Relaxed crystal structures

LiLa2MoO6 (P21/c), relaxed in r2SCAN:
{"group": "P2_1/c", "cell": {"a": 5.61, "b": 5.664, "c": 9.679, "beta": 125.44}, "sites": [["Li", "2a", 0, 0, 0], ["La", "4e", 0.2418, 0.0546, 0.7495], ["Mo", "2d", 0.5, 0, 0.5], ["O", "4e", 0.1723, 0.1889, 0.4591], ["O", "4e", 0.2578, 0.7164, 0.4501], ["O", "4e", 0.3448, 0.016, 0.2581]]}

LiLa2SbO6 (P21/c), relaxed in r2SCAN:
{"group": "P2_1/c", "cell": {"a": 5.625, "b": 5.734, "c": 9.744, "beta": 125.02}, "sites": [["Li", "2a", 0, 0, 0], ["La", "4e", 0.2383, 0.0452, 0.749], ["Sb", "2d", 0.5, 0, 0.5], ["O", "4e", 0.1726, 0.197, 0.4549], ["O", "4e", 0.2566, 0.7181, 0.4507], ["O", "4e", 0.349, 0.0264, 0.2598]]}

LiLa2MoO6 (P21/c), relaxed in HSE06:
{"group": "P2_1/c", "cell": {"a": 5.555, "b": 5.733, "c": 9.711, "beta": 125.5}, "sites": [["Li", "2a", 0, 0, 0], ["La", "4e", 0.246, 0.0572, 0.7518], ["Mo", "2d", 0.5, 0, 0.5], ["O", "4e", 0.1777, 0.1804, 0.4599], ["O", "4e", 0.2594, 0.7122, 0.4478], ["O", "4e", 0.3482, 0.0274, 0.2586]]}
